Relaxed surfaces of BiScO4 (P21212)

Miller indices refer to the conventional cell with roughly a = 5.3 Å, b = 4.9 Å, c = 5.8 Å. A slab's termination, or an adsorbate's site, needn't be the most stable one. Unless it was free, the lattice is the bulk crystal's, which may come from another functional.

A (010) slab (12 Bi, 48 O and 12 Sc atoms), relaxed in r2SCAN:
72
Lattice="5.8058 0 0 0 10.6192 0 0 0 29.9385" pbc="T T F"
O 3.571 8.027 7.043
O 2.944 9.219 7.141
O 3.112 3.077 7.348
O 1.886 2.473 7.456
Bi 0.087 5.543 8.708
Bi 0.26 0.141 8.808
Sc 2.896 8.257 8.969
O 1.128 7.312 9.102
Sc 2.571 2.955 9.302
O 4.103 6.723 9.782
O 4.594 9.594 9.804
O 4.549 4.151 9.943
O 1.693 4.682 9.893
O 1.808 9.863 9.882
O 0.798 1.875 9.979
O 3.783 1.554 10.167
Sc 3.236 5.422 11.191
Bi 5.565 8.024 11.166
Bi 5.188 2.67 11.301
Sc 3.154 10.551 11.314
O 3.738 8.81 12.204
O 3.563 3.611 12.263
O 4.954 0.882 12.429
O 4.857 6.141 12.392
O 1.947 6.397 12.531
O 0.725 3.576 12.629
O 2.076 1.071 12.686
O 0.992 9.11 12.669
Sc 2.503 2.768 13.746
Bi 0.455 5.417 13.668
Sc 2.561 8.088 13.672
Bi 0.567 0.125 13.788
O 1.986 4.513 14.795
O 0.862 7.131 14.908
O 2.077 9.781 14.925
O 0.888 1.841 15.011
O 4.904 4.533 15.043
O 3.759 1.828 15.108
O 3.747 7.137 15.104
O 4.959 9.845 15.068
Sc 3.219 5.425 16.14
Sc 3.283 0.098 16.195
Bi 5.252 2.799 16.182
Bi 5.287 8.071 16.16
O 3.705 3.714 17.287
O 3.772 9.001 17.313
O 4.928 1.082 17.422
O 4.914 6.361 17.389
O 0.818 3.606 17.55
O 0.829 8.889 17.561
O 2.168 0.949 17.726
O 2.138 6.269 17.691
Bi 0.481 0.094 18.628
Bi 0.466 5.417 18.632
Sc 2.581 2.747 18.685
Sc 2.594 8.053 18.668
O 1.783 4.262 19.876
O 4.808 4.607 19.88
O 1.799 9.564 19.873
O 4.828 9.925 19.896
O 1.022 1.635 19.996
O 1.035 6.938 20.001
O 3.847 7.385 20.234
O 3.832 2.082 20.25
Sc 3.082 0.263 20.797
Sc 3.071 5.582 20.796
Bi 5.515 3.009 21.121
Bi 5.517 8.316 21.126
O 3.965 4.857 22.414
O 3.969 10.137 22.411
O 2.629 5.246 22.696
O 2.627 10.51 22.688

A (101) slab (6 Bi, 24 O and 6 Sc atoms), relaxed in r2SCAN:
36
Lattice="4.9142 0 0 0 7.8677 0 0 0 28.7803" pbc="T T F"
O 0.202 1.161 7.624
O 0.905 2.031 8.374
O 3.851 6.625 9.475
Sc 4.66 0.604 9.555
Bi 4.755 3.968 9.787
O 3.582 2.242 10.055
O 1.439 0.431 10.601
Bi 2.469 6.454 11.092
O 3.591 4.66 11.415
O 0.971 3.391 11.463
Sc 2.384 1.963 11.698
O 3.652 0.082 12.051
O 1.026 6.068 12.685
Sc 4.822 4.207 13.141
O 3.483 2.654 13.316
O 1.237 1.232 13.474
Bi 4.829 7.489 13.759
O 3.708 5.743 14.09
O 1.251 3.916 14.691
Bi 2.372 2.171 15.021
O 3.694 0.56 15.306
O 1.026 7.005 15.464
Sc 2.365 5.452 15.639
O 3.483 3.591 16.095
O 1.195 1.71 16.729
Sc 4.841 7.697 17.083
O 3.428 6.268 17.317
O 1.134 5 17.365
Bi 0.012 3.205 17.688
O 3.896 1.361 18.179
O 1.124 7.417 18.725
Bi 2.298 5.692 18.993
Sc 2.203 1.188 19.225
O 1.394 3.034 19.306
O 3.362 7.629 20.407
O 2.659 0.631 21.156

A (101) slab (6 Bi, 24 O and 6 Sc atoms), relaxed in r2SCAN:
36
Lattice="4.9142 0 0 0 7.8677 0 0 0 28.7803" pbc="T T F"
O 0.156 0.997 7.584
O 0.857 1.908 8.257
O 3.886 6.597 9.483
Sc 4.657 0.585 9.583
Bi 4.746 3.985 9.801
O 3.592 2.242 10.046
O 1.445 0.453 10.605
Bi 2.457 6.443 11.083
O 3.594 4.644 11.432
O 0.981 3.401 11.466
Sc 2.394 1.972 11.698
O 3.662 0.076 12.029
O 1.034 6.068 12.698
Sc 4.825 4.204 13.15
O 3.492 2.643 13.323
O 1.244 1.233 13.472
Bi 4.831 7.493 13.752
O 3.714 5.747 14.09
O 1.257 3.913 14.691
Bi 2.373 2.166 15.028
O 3.701 0.558 15.308
O 1.035 7.016 15.457
Sc 2.368 5.455 15.631
O 3.491 3.591 16.082
O 1.204 1.716 16.751
Sc 4.851 7.688 17.082
O 1.137 5.016 17.348
O 3.438 6.258 17.314
Bi 0 3.217 17.697
O 3.902 1.339 18.175
O 1.135 7.418 18.734
Bi 2.289 5.674 18.979
Sc 2.2 1.207 19.197
O 1.429 3.062 19.297
O 3.314 7.752 20.523
O 2.614 0.794 21.196

A (001) slab (8 Bi, 32 O and 8 Sc atoms), relaxed in r2SCAN with the first 18 atoms held:
48
Lattice="5.3096 0 0 0 9.8285 0 0 0 26.5117" pbc="T T F"
Sc 0 2.457 11.56
Sc 0 7.371 11.56
O 1.713 1.376 12.077
O 3.597 3.538 12.077
O 1.713 6.291 12.077
O 3.597 8.452 12.077
O 4.405 1.286 13.256
O 0.904 3.628 13.256
O 4.405 6.2 13.256
O 0.904 8.542 13.256
Bi 2.655 2.457 13.608
Bi 2.655 7.371 13.608
Bi 0 0 14.634
Bi 0 4.914 14.634
O 1.751 1.171 14.986
O 3.559 3.743 14.986
O 1.751 6.085 14.986
O 3.559 8.657 14.986
O 0.798 3.608 7.468
O 4.511 6.221 7.468
Bi 2.57 2.557 7.822
Bi 2.74 7.272 7.822
Bi 0 0 8.82
Bi 0 4.914 8.878
O 1.824 1.23 9.195
O 3.528 3.8 9.162
O 1.782 6.028 9.162
O 3.486 8.598 9.195
O 4.392 1.104 10.301
O 0.918 8.725 10.301
O 0.939 3.827 10.386
O 4.37 6.002 10.386
Sc 2.655 0 10.82
Sc 2.655 4.914 10.905
O 4.341 1.087 16.138
O 0.969 8.741 16.138
O 0.937 3.806 16.169
O 4.373 6.023 16.169
Sc 2.655 0 16.636
Sc 2.655 4.914 16.794
Sc 5.101 2.58 17.259
Sc 0.209 7.248 17.259
O 3.656 3.578 17.85
O 1.654 6.251 17.85
O 1.46 1.241 17.985
O 3.85 8.587 17.985
O 1.694 0.078 18.601
O 3.616 9.751 18.601

A (011) slab (6 Bi, 24 O and 6 Sc atoms), relaxed in r2SCAN with the first 14 atoms held:
36
Lattice="5.3096 0 0 0 7.6064 0 0 0 26.0879" pbc="T T F"
O 1.751 1.417 11.136
O 3.597 5.157 11.201
Sc 0 4.064 11.692
Bi 0 0.392 11.802
O 0.904 6.115 11.893
O 4.368 2.258 11.966
O 1.713 3.761 12.851
O 3.559 7.51 12.924
Bi 2.655 5.627 13.015
Sc 2.655 1.955 13.125
O 0.942 0.862 13.616
O 4.405 4.602 13.681
O 1.751 5.849 14.887
O 3.597 1.982 14.952
O 3.637 0.903 7.501
Bi 5.032 3.51 7.949
O 4.052 5.539 8.123
O 0.768 1.571 8.204
Sc 5.059 7.273 8.215
O 1.597 6.848 9.029
O 3.318 3.146 9.124
Bi 2.51 1.19 9.171
Sc 2.58 5.134 9.489
O 0.753 4.107 9.724
O 4.25 0.126 10.039
Sc 5.264 0.864 15.459
Bi 0.033 4.677 15.518
O 0.951 2.829 15.561
O 4.485 6.587 15.658
O 1.536 0.489 16.678
O 3.718 4.325 16.745
Sc 2.804 6.542 16.704
Bi 2.682 2.366 16.821
O 4.015 0.867 17.341
O 1.282 5.007 17.434
O 1.453 3.84 18.122
